Relaxed structures from a DFT study of the reaction GeH4(g) → GeH3* + H* (dissociative adsorption) at two neighbouring rebonded atoms at a step's foot (bare Si and bare Si) on clean Si(001)-2×1 with rebonded SB steps

They can include metastable forms and reference structures, such as a clean host or a free molecule. Learned potentials proposed many of the starting structures, and made any amorphous part.

A slab (GeH68Si204), relaxed in r2SCAN+rVV10 with the first 128 atoms held:
273
Lattice="15.3748 0 0 0 30.7495 0 0 0 25" pbc="T T F"
H 1.922 0.789 6
H 5.766 0.789 6
H 9.609 0.789 6
H 13.453 0.789 6
H 1.922 3.055 6
H 5.766 3.055 6
H 9.609 3.055 6
H 13.453 3.055 6
H 1.922 4.633 6
H 5.766 4.633 6
H 9.609 4.633 6
H 13.453 4.633 6
H 1.922 6.899 6
H 5.766 6.899 6
H 9.609 6.899 6
H 13.453 6.899 6
H 1.922 8.476 6
H 5.766 8.476 6
H 9.609 8.476 6
H 13.453 8.476 6
H 1.922 10.742 6
H 5.766 10.742 6
H 9.609 10.742 6
H 13.453 10.742 6
H 1.922 12.32 6
H 5.766 12.32 6
H 9.609 12.32 6
H 13.453 12.32 6
H 1.922 14.586 6
H 5.766 14.586 6
H 9.609 14.586 6
H 13.453 14.586 6
H 1.922 16.164 6
H 5.766 16.164 6
H 9.609 16.164 6
H 13.453 16.164 6
H 1.922 18.43 6
H 5.766 18.43 6
H 9.609 18.43 6
H 13.453 18.43 6
H 1.922 20.007 6
H 5.766 20.007 6
H 9.609 20.007 6
H 13.453 20.007 6
H 1.922 22.273 6
H 5.766 22.273 6
H 9.609 22.273 6
H 13.453 22.273 6
H 1.922 23.851 6
H 5.766 23.851 6
H 9.609 23.851 6
H 13.453 23.851 6
H 1.922 26.117 6
H 5.766 26.117 6
H 9.609 26.117 6
H 13.453 26.117 6
H 1.922 27.695 6
H 5.766 27.695 6
H 9.609 27.695 6
H 13.453 27.695 6
H 1.922 29.961 6
H 5.766 29.961 6
H 9.609 29.961 6
H 13.453 29.961 6
Si 1.922 1.922 6.968
Si 5.766 1.922 6.968
Si 9.609 1.922 6.968
Si 13.453 1.922 6.968
Si 1.922 5.766 6.968
Si 5.766 5.766 6.968
Si 9.609 5.766 6.968
Si 13.453 5.766 6.968
Si 1.922 9.609 6.968
Si 5.766 9.609 6.968
Si 9.609 9.609 6.968
Si 13.453 9.609 6.968
Si 1.922 13.453 6.968
Si 5.766 13.453 6.968
Si 9.609 13.453 6.968
Si 13.453 13.453 6.968
Si 1.922 17.297 6.968
Si 5.766 17.297 6.968
Si 9.609 17.297 6.968
Si 13.453 17.297 6.968
Si 1.922 21.14 6.968
Si 5.766 21.14 6.968
Si 9.609 21.14 6.968
Si 13.453 21.14 6.968
Si 1.922 24.984 6.968
Si 5.766 24.984 6.968
Si 9.609 24.984 6.968
Si 13.453 24.984 6.968
Si 1.922 28.828 6.968
Si 5.766 28.828 6.968
Si 9.609 28.828 6.968
Si 13.453 28.828 6.968
Si 0 1.922 8.327
Si 3.844 1.922 8.327
Si 7.687 1.922 8.327
Si 11.531 1.922 8.327
Si 0 5.766 8.327
Si 3.844 5.766 8.327
Si 7.687 5.766 8.327
Si 11.531 5.766 8.327
Si 0 9.609 8.327
Si 3.844 9.609 8.327
Si 7.687 9.609 8.327
Si 11.531 9.609 8.327
Si 0 13.453 8.327
Si 3.844 13.453 8.327
Si 7.687 13.453 8.327
Si 11.531 13.453 8.327
Si 0 17.297 8.327
Si 3.844 17.297 8.327
Si 7.687 17.297 8.327
Si 11.531 17.297 8.327
Si 0 21.14 8.327
Si 3.844 21.14 8.327
Si 7.687 21.14 8.327
Si 11.531 21.14 8.327
Si 0 24.984 8.327
Si 3.844 24.984 8.327
Si 7.687 24.984 8.327
Si 11.531 24.984 8.327
Si 0 28.828 8.327
Si 3.844 28.828 8.327
Si 7.687 28.828 8.327
Si 11.531 28.828 8.327
Si -0.001 3.834 9.617
Si 7.686 3.834 9.616
Si 3.842 3.854 9.615
Si 11.53 3.854 9.614
Si 0.013 11.528 9.626
Si 3.887 11.516 9.615
Si 7.696 11.531 9.611
Si 11.584 11.518 9.61
Si 0.012 26.907 9.617
Si 3.89 26.922 9.618
Si 7.7 26.907 9.617
Si 11.578 26.923 9.618
Si 3.854 15.375 9.675
Si 7.653 15.372 9.673
Si 11.54 15.375 9.674
Si 15.34 15.372 9.673
Si 3.874 19.218 9.717
Si 7.655 19.218 9.711
Si 11.56 19.217 9.716
Si 15.342 19.218 9.71
Si 3.853 23.06 9.674
Si 7.653 23.062 9.673
Si 11.54 23.06 9.673
Si 15.341 23.063 9.671
Si 3.84 7.711 9.782
Si 7.684 7.705 9.792
Si 11.529 7.709 9.78
Si 15.372 7.706 9.797
Si 3.84 30.737 9.794
Si 7.685 30.725 9.785
Si 11.527 30.737 9.794
Si 15.372 30.725 9.785
Si 1.922 3.846 10.94
Si 5.764 3.845 10.94
Si 9.609 3.844 10.938
Si 13.45 3.846 10.941
Si 1.957 11.487 10.895
Si 9.647 11.482 10.857
Si 1.954 26.945 10.886
Si 9.641 26.943 10.885
Si 5.793 11.56 10.956
Si 13.486 11.561 10.978
Si 9.594 15.347 10.965
Si 1.906 15.351 10.965
Si 1.915 19.215 11.011
Si 9.603 19.212 11.013
Si 1.906 23.078 10.964
Si 9.594 23.077 10.965
Si 5.802 26.863 10.969
Si 13.49 26.867 10.97
Si 5.75 15.401 11.083
Si 13.435 15.4 11.081
Si 5.748 23.023 11.082
Si 13.435 23.025 11.078
Si 1.924 7.742 11.231
Si 9.61 7.742 11.221
Si 5.757 7.758 11.225
Si 13.442 7.756 11.229
Si 5.767 19.214 11.187
Si 13.455 19.213 11.184
Si 1.911 30.703 11.23
Si 5.768 30.688 11.229
Si 9.598 30.703 11.231
Si 13.454 30.689 11.229
Si 1.927 13.384 12.212
Si 9.616 13.365 12.19
Si 1.924 25.049 12.202
Si 9.615 25.047 12.203
Si 1.899 17.262 12.312
Si 9.587 17.258 12.316
Si 1.9 21.167 12.313
Si 9.589 21.165 12.314
Si 9.718 5.686 12.449
Si 5.737 13.435 12.355
Si 13.413 13.442 12.364
Si 5.733 24.982 12.359
Si 13.421 24.984 12.356
Si 1.814 2.013 12.459
Si 5.866 2.005 12.459
Si 9.502 2.014 12.462
Si 13.55 2.006 12.458
Si 2.029 5.683 12.456
Si 5.653 5.694 12.451
Si 13.342 5.692 12.454
Si 5.651 9.828 12.536
Si 9.709 9.815 12.493
Si 1.997 28.642 12.537
Si 9.687 28.641 12.537
Si 2.019 9.793 12.555
Si 13.328 9.809 12.571
Si 5.774 17.248 12.561
Si 13.46 17.247 12.556
Si 5.773 21.177 12.562
Si 13.462 21.178 12.555
Si 5.659 28.622 12.55
Si 13.347 28.625 12.553
Si 3.841 2.909 13.196
Si 11.528 2.912 13.199
Si 7.683 4.799 13.174
Si 15.371 4.797 13.186
Si 7.68 27.729 13.344
Si 15.366 27.732 13.349
Si 7.695 10.662 13.418
Si 15.367 10.688 13.352
Si 3.808 12.912 13.62
Si 11.481 12.902 13.617
Si 0.032 13.147 13.573
Si 7.735 13.165 13.569
Si 0.035 25.276 13.571
Si 7.725 25.275 13.571
Si 3.799 25.501 13.614
Si 11.489 25.503 13.613
Si 0.103 17.09 13.834
Si 3.74 17.115 13.797
Si 7.792 17.094 13.842
Si 11.431 17.108 13.798
Si 0.102 21.331 13.834
Si 3.74 21.307 13.801
Si 7.794 21.329 13.838
Si 11.433 21.305 13.797
Si 7.682 2.578 13.901
Si 15.369 2.57 13.899
Si 3.844 5.141 13.91
Si 11.528 5.147 13.909
Si 3.83 10.423 14.025
Si 11.472 10.408 14.024
Si 3.812 27.991 13.981
Si 11.5 27.995 13.988
Si 2.876 14.927 14.4
Si 10.555 14.923 14.406
Si 2.866 23.488 14.404
Si 10.567 23.487 14.406
Si 2.9 19.21 14.539
Si 10.603 19.207 14.541
Si 0.678 19.211 14.803
Si 8.381 19.213 14.807
H 8.454 7.724 14.897
Si 0.652 15.01 15.024
Si 8.337 15.016 15.032
Si 0.644 23.412 15.023
Si 8.344 23.411 15.019
H 7.801 10.127 15.122
Ge 7.776 8.685 15.855
H 6.301 8.4 16.055
H 8.548 8.919 17.138

A slab (GeH68Si204), relaxed in r2SCAN+rVV10 with the first 128 atoms held:
273
Lattice="15.3748 0 0 0 30.7495 0 0 0 25" pbc="T T F"
H 1.922 0.789 6
H 5.766 0.789 6
H 9.609 0.789 6
H 13.453 0.789 6
H 1.922 3.055 6
H 5.766 3.055 6
H 9.609 3.055 6
H 13.453 3.055 6
H 1.922 4.633 6
H 5.766 4.633 6
H 9.609 4.633 6
H 13.453 4.633 6
H 1.922 6.899 6
H 5.766 6.899 6
H 9.609 6.899 6
H 13.453 6.899 6
H 1.922 8.476 6
H 5.766 8.476 6
H 9.609 8.476 6
H 13.453 8.476 6
H 1.922 10.742 6
H 5.766 10.742 6
H 9.609 10.742 6
H 13.453 10.742 6
H 1.922 12.32 6
H 5.766 12.32 6
H 9.609 12.32 6
H 13.453 12.32 6
H 1.922 14.586 6
H 5.766 14.586 6
H 9.609 14.586 6
H 13.453 14.586 6
H 1.922 16.164 6
H 5.766 16.164 6
H 9.609 16.164 6
H 13.453 16.164 6
H 1.922 18.43 6
H 5.766 18.43 6
H 9.609 18.43 6
H 13.453 18.43 6
H 1.922 20.007 6
H 5.766 20.007 6
H 9.609 20.007 6
H 13.453 20.007 6
H 1.922 22.273 6
H 5.766 22.273 6
H 9.609 22.273 6
H 13.453 22.273 6
H 1.922 23.851 6
H 5.766 23.851 6
H 9.609 23.851 6
H 13.453 23.851 6
H 1.922 26.117 6
H 5.766 26.117 6
H 9.609 26.117 6
H 13.453 26.117 6
H 1.922 27.695 6
H 5.766 27.695 6
H 9.609 27.695 6
H 13.453 27.695 6
H 1.922 29.961 6
H 5.766 29.961 6
H 9.609 29.961 6
H 13.453 29.961 6
Si 1.922 1.922 6.968
Si 5.766 1.922 6.968
Si 9.609 1.922 6.968
Si 13.453 1.922 6.968
Si 1.922 5.766 6.968
Si 5.766 5.766 6.968
Si 9.609 5.766 6.968
Si 13.453 5.766 6.968
Si 1.922 9.609 6.968
Si 5.766 9.609 6.968
Si 9.609 9.609 6.968
Si 13.453 9.609 6.968
Si 1.922 13.453 6.968
Si 5.766 13.453 6.968
Si 9.609 13.453 6.968
Si 13.453 13.453 6.968
Si 1.922 17.297 6.968
Si 5.766 17.297 6.968
Si 9.609 17.297 6.968
Si 13.453 17.297 6.968
Si 1.922 21.14 6.968
Si 5.766 21.14 6.968
Si 9.609 21.14 6.968
Si 13.453 21.14 6.968
Si 1.922 24.984 6.968
Si 5.766 24.984 6.968
Si 9.609 24.984 6.968
Si 13.453 24.984 6.968
Si 1.922 28.828 6.968
Si 5.766 28.828 6.968
Si 9.609 28.828 6.968
Si 13.453 28.828 6.968
Si 0 1.922 8.327
Si 3.844 1.922 8.327
Si 7.687 1.922 8.327
Si 11.531 1.922 8.327
Si 0 5.766 8.327
Si 3.844 5.766 8.327
Si 7.687 5.766 8.327
Si 11.531 5.766 8.327
Si 0 9.609 8.327
Si 3.844 9.609 8.327
Si 7.687 9.609 8.327
Si 11.531 9.609 8.327
Si 0 13.453 8.327
Si 3.844 13.453 8.327
Si 7.687 13.453 8.327
Si 11.531 13.453 8.327
Si 0 17.297 8.327
Si 3.844 17.297 8.327
Si 7.687 17.297 8.327
Si 11.531 17.297 8.327
Si 0 21.14 8.327
Si 3.844 21.14 8.327
Si 7.687 21.14 8.327
Si 11.531 21.14 8.327
Si 0 24.984 8.327
Si 3.844 24.984 8.327
Si 7.687 24.984 8.327
Si 11.531 24.984 8.327
Si 0 28.828 8.327
Si 3.844 28.828 8.327
Si 7.687 28.828 8.327
Si 11.531 28.828 8.327
Si -0.001 3.834 9.617
Si 7.689 3.834 9.616
Si 3.844 3.854 9.615
Si 11.531 3.854 9.614
Si 3.829 11.529 9.626
Si 7.634 11.518 9.614
Si 11.52 11.532 9.61
Si 15.332 11.519 9.613
Si 0.015 26.907 9.618
Si 3.892 26.923 9.619
Si 7.702 26.907 9.619
Si 11.58 26.922 9.618
Si 3.884 15.372 9.67
Si 7.684 15.375 9.677
Si 11.57 15.372 9.67
Si 15.37 15.375 9.679
Si 3.875 19.22 9.714
Si 7.656 19.216 9.714
Si 11.561 19.219 9.712
Si 15.342 19.216 9.713
Si 3.849 23.06 9.676
Si 7.65 23.064 9.67
Si 11.536 23.059 9.676
Si 15.338 23.063 9.67
Si 0.001 7.701 9.794
Si 3.845 7.715 9.787
Si 7.689 7.701 9.794
Si 11.532 7.713 9.783
Si -0.001 30.724 9.783
Si 3.841 30.737 9.792
Si 7.685 30.723 9.783
Si 11.529 30.736 9.792
Si 1.923 3.845 10.94
Si 5.766 3.844 10.939
Si 9.612 3.843 10.941
Si 13.45 3.846 10.941
Si 1.885 11.493 10.896
Si 9.571 11.482 10.862
Si 13.424 11.566 10.948
Si 1.956 26.943 10.888
Si 9.645 26.942 10.887
Si 5.729 11.562 10.979
Si 9.634 15.35 10.966
Si 1.948 15.356 10.965
Si 1.921 19.216 11.009
Si 9.609 19.212 11.01
Si 1.9 23.075 10.966
Si 9.586 23.076 10.966
Si 5.805 26.866 10.972
Si 13.493 26.866 10.969
Si 5.786 15.402 11.08
Si 13.47 15.401 11.082
Si 5.747 23.027 11.079
Si 13.435 23.024 11.079
Si 1.929 7.742 11.231
Si 9.618 7.741 11.228
Si 5.764 7.756 11.233
Si 13.447 7.759 11.228
Si 5.765 19.215 11.188
Si 13.451 19.213 11.186
Si 1.913 30.702 11.228
Si 5.769 30.687 11.227
Si 9.6 30.698 11.226
Si 13.457 30.684 11.224
Si 1.916 13.391 12.216
Si 9.603 13.369 12.191
Si 1.928 25.045 12.204
Si 9.618 25.046 12.205
Si 1.938 17.269 12.314
Si 9.626 17.262 12.317
Si 1.907 21.163 12.317
Si 9.594 21.162 12.314
Si 5.797 13.445 12.365
Si 13.472 13.435 12.355
Si 5.739 24.984 12.36
Si 13.426 24.984 12.356
Si 1.816 2.01 12.457
Si 5.867 2.002 12.453
Si 9.498 2.004 12.455
Si 13.556 1.998 12.451
Si 2.03 5.682 12.457
Si 5.662 5.687 12.454
Si 9.716 5.681 12.458
Si 13.349 5.69 12.456
Si 9.511 9.817 12.503
Si 13.555 9.839 12.523
Si 2.003 28.644 12.536
Si 9.694 28.642 12.537
Si 1.823 9.795 12.554
Si 5.882 9.812 12.574
Si 5.754 17.246 12.56
Si 13.438 17.247 12.561
Si 5.779 21.182 12.56
Si 13.465 21.177 12.558
Si 5.664 28.627 12.553
Si 13.349 28.624 12.552
Si 3.843 2.904 13.191
Si 11.529 2.885 13.191
Si 0.001 4.79 13.188
Si 7.686 4.784 13.189
Si 3.845 10.695 13.348
Si 7.686 27.732 13.34
Si 15.372 27.733 13.341
Si 11.522 10.665 13.437
Si 0.03 12.924 13.619
Si 7.733 12.916 13.613
Si 3.808 13.142 13.579
Si 11.478 13.162 13.576
Si 0.04 25.278 13.571
Si 7.73 25.284 13.573
Si 3.803 25.494 13.615
Si 11.494 25.496 13.615
Si 3.739 17.036 13.839
Si 7.788 17.14 13.794
Si 11.424 17.057 13.845
Si 0.099 17.152 13.788
Si 3.746 21.287 13.795
Si 11.432 21.273 13.79
Si 0.106 21.358 13.838
Si 7.796 21.373 13.839
Si 7.682 2.555 13.903
Si 15.37 2.561 13.897
Si 3.848 5.133 13.905
Si 11.534 5.116 13.903
Si 0.002 10.429 14.012
Si 7.739 10.424 14.024
Si 3.816 27.988 13.98
Si 11.505 27.992 13.991
Si 0.944 14.946 14.407
Si 8.648 14.942 14.41
Si 2.88 23.477 14.408
Si 10.588 23.472 14.409
Si 3.009 19.171 14.597
Si 8.508 19.244 14.636
Si 0.78 19.238 14.712
Si 10.738 19.181 14.681
Si 3.173 14.986 15.048
Si 0.654 23.424 15.035
Si 8.361 23.433 15.031
H 11.485 10.127 15.119
Si 10.87 15.001 15.051
H 10.202 7.994 15.194
H 12.753 7.994 15.194
Ge 11.477 8.606 15.726
H 11.479 8.841 17.225

A slab (GeH68Si204), relaxed in r2SCAN+rVV10 with the first 128 atoms held:
273
Lattice="15.3748 0 0 0 30.7495 0 0 0 25" pbc="T T F"
H 1.922 0.789 6
H 5.766 0.789 6
H 9.609 0.789 6
H 13.453 0.789 6
H 1.922 3.055 6
H 5.766 3.055 6
H 9.609 3.055 6
H 13.453 3.055 6
H 1.922 4.633 6
H 5.766 4.633 6
H 9.609 4.633 6
H 13.453 4.633 6
H 1.922 6.899 6
H 5.766 6.899 6
H 9.609 6.899 6
H 13.453 6.899 6
H 1.922 8.476 6
H 5.766 8.476 6
H 9.609 8.476 6
H 13.453 8.476 6
H 1.922 10.742 6
H 5.766 10.742 6
H 9.609 10.742 6
H 13.453 10.742 6
H 1.922 12.32 6
H 5.766 12.32 6
H 9.609 12.32 6
H 13.453 12.32 6
H 1.922 14.586 6
H 5.766 14.586 6
H 9.609 14.586 6
H 13.453 14.586 6
H 1.922 16.164 6
H 5.766 16.164 6
H 9.609 16.164 6
H 13.453 16.164 6
H 1.922 18.43 6
H 5.766 18.43 6
H 9.609 18.43 6
H 13.453 18.43 6
H 1.922 20.007 6
H 5.766 20.007 6
H 9.609 20.007 6
H 13.453 20.007 6
H 1.922 22.273 6
H 5.766 22.273 6
H 9.609 22.273 6
H 13.453 22.273 6
H 1.922 23.851 6
H 5.766 23.851 6
H 9.609 23.851 6
H 13.453 23.851 6
H 1.922 26.117 6
H 5.766 26.117 6
H 9.609 26.117 6
H 13.453 26.117 6
H 1.922 27.695 6
H 5.766 27.695 6
H 9.609 27.695 6
H 13.453 27.695 6
H 1.922 29.961 6
H 5.766 29.961 6
H 9.609 29.961 6
H 13.453 29.961 6
Si 1.922 1.922 6.968
Si 5.766 1.922 6.968
Si 9.609 1.922 6.968
Si 13.453 1.922 6.968
Si 1.922 5.766 6.968
Si 5.766 5.766 6.968
Si 9.609 5.766 6.968
Si 13.453 5.766 6.968
Si 1.922 9.609 6.968
Si 5.766 9.609 6.968
Si 9.609 9.609 6.968
Si 13.453 9.609 6.968
Si 1.922 13.453 6.968
Si 5.766 13.453 6.968
Si 9.609 13.453 6.968
Si 13.453 13.453 6.968
Si 1.922 17.297 6.968
Si 5.766 17.297 6.968
Si 9.609 17.297 6.968
Si 13.453 17.297 6.968
Si 1.922 21.14 6.968
Si 5.766 21.14 6.968
Si 9.609 21.14 6.968
Si 13.453 21.14 6.968
Si 1.922 24.984 6.968
Si 5.766 24.984 6.968
Si 9.609 24.984 6.968
Si 13.453 24.984 6.968
Si 1.922 28.828 6.968
Si 5.766 28.828 6.968
Si 9.609 28.828 6.968
Si 13.453 28.828 6.968
Si 0 1.922 8.327
Si 3.844 1.922 8.327
Si 7.687 1.922 8.327
Si 11.531 1.922 8.327
Si 0 5.766 8.327
Si 3.844 5.766 8.327
Si 7.687 5.766 8.327
Si 11.531 5.766 8.327
Si 0 9.609 8.327
Si 3.844 9.609 8.327
Si 7.687 9.609 8.327
Si 11.531 9.609 8.327
Si 0 13.453 8.327
Si 3.844 13.453 8.327
Si 7.687 13.453 8.327
Si 11.531 13.453 8.327
Si 0 17.297 8.327
Si 3.844 17.297 8.327
Si 7.687 17.297 8.327
Si 11.531 17.297 8.327
Si 0 21.14 8.327
Si 3.844 21.14 8.327
Si 7.687 21.14 8.327
Si 11.531 21.14 8.327
Si 0 24.984 8.327
Si 3.844 24.984 8.327
Si 7.687 24.984 8.327
Si 11.531 24.984 8.327
Si 0 28.828 8.327
Si 3.844 28.828 8.327
Si 7.687 28.828 8.327
Si 11.531 28.828 8.327
Si -0.001 3.834 9.617
Si 7.686 3.834 9.616
Si 3.843 3.854 9.614
Si 11.53 3.854 9.614
Si 0.013 11.529 9.626
Si 3.886 11.516 9.615
Si 7.696 11.531 9.611
Si 11.584 11.518 9.61
Si 0.012 26.907 9.618
Si 3.889 26.923 9.618
Si 7.7 26.907 9.617
Si 11.578 26.922 9.618
Si 3.854 15.374 9.675
Si 7.654 15.372 9.672
Si 11.541 15.375 9.675
Si 15.34 15.373 9.673
Si 3.873 19.217 9.716
Si 7.655 19.218 9.71
Si 11.56 19.218 9.717
Si 15.341 19.218 9.711
Si 3.852 23.06 9.673
Si 7.653 23.063 9.671
Si 11.54 23.06 9.675
Si 15.34 23.062 9.673
Si 3.84 7.71 9.782
Si 7.685 7.705 9.793
Si 11.529 7.709 9.78
Si 15.372 7.707 9.798
Si 3.84 30.737 9.794
Si 7.685 30.725 9.785
Si 11.527 30.737 9.794
Si 15.372 30.725 9.785
Si 1.922 3.846 10.94
Si 5.764 3.845 10.94
Si 9.609 3.844 10.938
Si 13.45 3.846 10.941
Si 1.957 11.486 10.895
Si 9.647 11.483 10.856
Si 1.953 26.945 10.887
Si 9.641 26.943 10.885
Si 5.794 11.56 10.956
Si 13.486 11.562 10.978
Si 9.594 15.348 10.965
Si 1.906 15.351 10.965
Si 1.916 19.215 11.011
Si 9.602 19.212 11.012
Si 1.906 23.078 10.965
Si 9.593 23.077 10.964
Si 5.802 26.866 10.969
Si 13.489 26.864 10.97
Si 5.75 15.399 11.08
Si 13.435 15.403 11.083
Si 5.748 23.025 11.078
Si 13.435 23.024 11.082
Si 1.924 7.742 11.231
Si 9.61 7.742 11.222
Si 5.757 7.758 11.225
Si 13.442 7.756 11.231
Si 5.768 19.213 11.184
Si 13.454 19.214 11.187
Si 1.911 30.703 11.23
Si 5.768 30.688 11.229
Si 9.598 30.702 11.23
Si 13.454 30.688 11.228
Si 1.928 13.384 12.212
Si 9.615 13.366 12.188
Si 1.927 25.049 12.203
Si 9.612 25.048 12.202
Si 1.901 17.262 12.312
Si 9.585 17.258 12.315
Si 1.902 21.167 12.314
Si 9.587 21.165 12.313
Si 9.718 5.685 12.45
Si 5.739 13.434 12.354
Si 13.413 13.444 12.364
Si 5.733 24.983 12.356
Si 13.42 24.983 12.359
Si 1.814 2.012 12.458
Si 5.865 2.005 12.458
Si 9.501 2.012 12.46
Si 13.551 2.005 12.457
Si 2.029 5.683 12.456
Si 5.653 5.694 12.451
Si 13.341 5.691 12.455
Si 5.652 9.829 12.536
Si 9.71 9.815 12.493
Si 1.999 28.644 12.539
Si 9.685 28.641 12.536
Si 2.02 9.793 12.556
Si 13.328 9.811 12.572
Si 5.775 17.246 12.556
Si 13.459 17.25 12.562
Si 5.775 21.178 12.554
Si 13.46 21.177 12.562
Si 5.659 28.624 12.552
Si 13.347 28.624 12.552
Si 3.841 2.908 13.195
Si 11.528 2.908 13.197
Si 7.683 4.797 13.175
Si 15.37 4.796 13.186
Si 7.679 27.73 13.346
Si 15.368 27.731 13.346
Si 7.696 10.662 13.418
Si 15.368 10.689 13.351
Si 3.81 12.912 13.62
Si 11.48 12.907 13.616
Si 0.032 13.147 13.572
Si 7.736 13.166 13.57
Si 0.037 25.276 13.571
Si 7.722 25.275 13.57
Si 3.802 25.505 13.613
Si 11.486 25.5 13.614
Si 0.106 17.095 13.837
Si 3.745 17.113 13.793
Si 7.789 17.09 13.84
Si 11.425 17.111 13.802
Si 0.107 21.329 13.838
Si 3.746 21.307 13.795
Si 7.79 21.33 13.834
Si 11.426 21.305 13.801
Si 7.682 2.575 13.899
Si 15.369 2.569 13.898
Si 3.844 5.14 13.91
Si 11.528 5.142 13.91
Si 3.832 10.424 14.025
Si 11.472 10.414 14.023
Si 3.813 27.996 13.989
Si 11.499 27.991 13.981
Si 2.881 14.927 14.4
Si 10.548 14.925 14.404
Si 2.881 23.489 14.406
Si 10.553 23.487 14.404
Si 2.923 19.21 14.544
Si 10.582 19.208 14.537
Si 0.7 19.212 14.801
Si 8.361 19.212 14.808
H 8.584 7.752 14.939
Si 0.656 15.012 15.017
Si 8.331 15.015 15.04
Si 0.658 23.412 15.016
Si 8.33 23.412 15.024
H 7.804 10.12 15.122
Ge 7.779 8.67 15.839
H 6.307 8.315 15.906
H 8.421 8.924 17.189
